Relaxed crystal structures

Cs2CaBr4 (I4/mmm), relaxed in r2SCAN:
{"group": "I4/mmm", "cell": {"a": 5.673, "c": 18.102}, "sites": [["Cs", "4e", 0, 0, 0.3582], ["Ca", "2a", 0, 0, 0], ["Br", "4c", 0, 0.5, 0], ["Br", "4e", 0, 0, 0.1593]]}

Cs2SrCl4 (I4/mmm), relaxed in r2SCAN:
{"group": "I4/mmm", "cell": {"a": 5.629, "c": 17.471}, "sites": [["Cs", "4e", 0, 0, 0.358], ["Sr", "2a", 0, 0, 0], ["Cl", "4c", 0, 0.5, 0], ["Cl", "4e", 0, 0, 0.1636]]}

Cs2SrBr4 (I4/mmm), relaxed in r2SCAN:
{"group": "I4/mmm", "cell": {"a": 5.921, "c": 18.253}, "sites": [["Cs", "4e", 0, 0, 0.3595], ["Sr", "2a", 0, 0, 0], ["Br", "4c", 0, 0.5, 0], ["Br", "4e", 0, 0, 0.165]]}

Cs2SrI4 (I4/mmm), relaxed in r2SCAN:
{"group": "I4/mmm", "cell": {"a": 6.375, "c": 19.443}, "sites": [["Cs", "4e", 0, 0, 0.3617], ["Sr", "2a", 0, 0, 0], ["I", "4c", 0, 0.5, 0], ["I", "4e", 0, 0, 0.1669]]}

Cs4OBr2 (I4/mmm), relaxed in r2SCAN:
{"group": "I4/mmm", "cell": {"a": 5.777, "c": 18.127}, "sites": [["Cs", "4c", 0, 0.5, 0], ["Cs", "4e", 0, 0, 0.1533], ["O", "2a", 0, 0, 0], ["Br", "4e", 0, 0, 0.3617]]}
